Relaxed structures: Fm-3m La(100) on F-43m BN(100)

1 cell of La(100) on 2 of BN(100), with [01-1] along [001]; the film is strained by −2.8% and −2.8% in the plane and +6.2% along its normal. The learned potential PET-MAD placed the film on the substrate, for up to three pairs of terminations. DFT then relaxed up to 6 Å on each side of the interface, with the rest of the substrate held and the rest of the film rigid, and the same atoms of each slab alone.

The interface (16 B, 5 La and 16 N atoms), relaxed in r2SCAN+rVV10:
37
Lattice="2.5531 2.5531 0 -2.5531 2.5531 0 0 0 40.32" pbc="T T F"
B 2.55 2.555 7.136
N -0.001 1.27 7.52
N -0.001 3.839 7.517
B -1.276 1.277 8.425
B 1.276 1.277 8.424
N -1.264 2.553 9.332
N 1.264 2.553 9.332
B 0 0 10.238
B 0.001 2.554 10.239
N 0 1.276 11.128
N 0 3.83 11.128
B -1.276 1.276 12.031
B 1.276 1.276 12.031
N -1.277 2.553 12.934
N 1.277 2.553 12.934
B 0 0 13.836
B 0 2.553 13.836
N 0 1.276 14.739
N 0 3.83 14.739
B -1.276 1.276 15.641
B 1.276 1.276 15.641
N -1.277 2.553 16.544
N 1.277 2.553 16.544
B 0 0 17.444
B 0 2.553 17.449
N 0 1.264 18.347
N 0 3.842 18.347
B -1.276 1.277 19.251
B 1.277 1.277 19.251
N -1.228 2.553 20.152
N 1.228 2.553 20.151
B 0.001 2.558 20.896
La -0.001 0.008 22.233
La 0.011 2.561 25.051
La 0.007 0.009 27.806
La 0.003 2.554 30.683
La 2.545 2.55 33.107

The strained slab of Fm-3m La(100) alone (5 La atoms), relaxed in r2SCAN+rVV10:
5
Lattice="2.5531 2.5531 0 -2.5531 2.5531 0 0 0 24" pbc="T T F"
La -2.536 2.564 6.804
La 0.019 2.564 9.335
La -2.535 2.563 12.026
La 0.013 2.555 14.903
La -2.55 2.552 17.327

The interface (16 B, 5 La and 16 N atoms), relaxed in r2SCAN+rVV10:
37
Lattice="2.5531 2.5531 0 -2.5531 2.5531 0 0 0 40.32" pbc="T T F"
N -0.002 3.834 6.79
B -0.996 3.83 7.744
B 0.99 3.831 7.744
N -1.277 2.553 8.569
N 1.275 2.553 8.569
B 0 0.021 9.493
B 0 2.533 9.493
N -0.001 1.276 10.384
N -0.001 3.83 10.374
B -1.276 1.276 11.283
B 1.276 1.276 11.283
N -1.277 2.553 12.186
N 1.277 2.553 12.186
B 0 0 13.088
B 0 2.553 13.088
N 0 1.276 13.991
N 0 3.83 13.991
B -1.276 1.276 14.894
B 1.276 1.276 14.894
N -1.277 2.553 15.796
N 1.277 2.553 15.796
B 0 0 16.699
B 0 2.553 16.699
N 0 1.277 17.609
N 0 3.83 17.592
B -1.257 3.83 18.501
B 1.258 3.83 18.501
N -1.276 2.553 19.414
N 1.277 2.553 19.414
B 0.001 0.19 20.268
B 0.001 2.37 20.274
N 0.001 1.272 21.331
La 0.007 3.827 22.578
La 0.017 1.224 25.77
La 0.023 3.792 28.444
La 0.019 1.231 31.32
La 0.008 3.781 33.745

The slab of F-43m BN(100) alone (16 B and 16 N atoms), relaxed in r2SCAN+rVV10:
32
Lattice="2.5531 2.5531 0 -2.5531 2.5531 0 0 0 28" pbc="T T F"
N -0.002 3.834 6.798
B -0.996 3.83 7.751
B 0.99 3.831 7.751
N -1.277 2.553 8.577
N 1.275 2.553 8.577
B 0 0.021 9.501
B 0 2.533 9.501
N -0.001 1.276 10.391
N -0.001 3.83 10.382
B -1.276 1.276 11.291
B 1.276 1.276 11.291
N -1.277 2.553 12.193
N 1.277 2.553 12.193
B 0 0 13.096
B 0 2.553 13.096
N 0 1.276 13.999
N 0 3.83 13.999
B -1.276 1.276 14.902
B 1.276 1.276 14.902
N -1.277 2.553 15.804
N 1.277 2.553 15.804
B 0 0 16.707
B 0 2.553 16.707
N 0 1.277 17.61
N 0 3.83 17.606
B -1.26 3.83 18.509
B 1.26 3.83 18.509
N -1.277 2.553 19.423
N 1.276 2.553 19.423
B 0 0.283 20.267
B 0 2.27 20.267
N 0 1.277 21.189
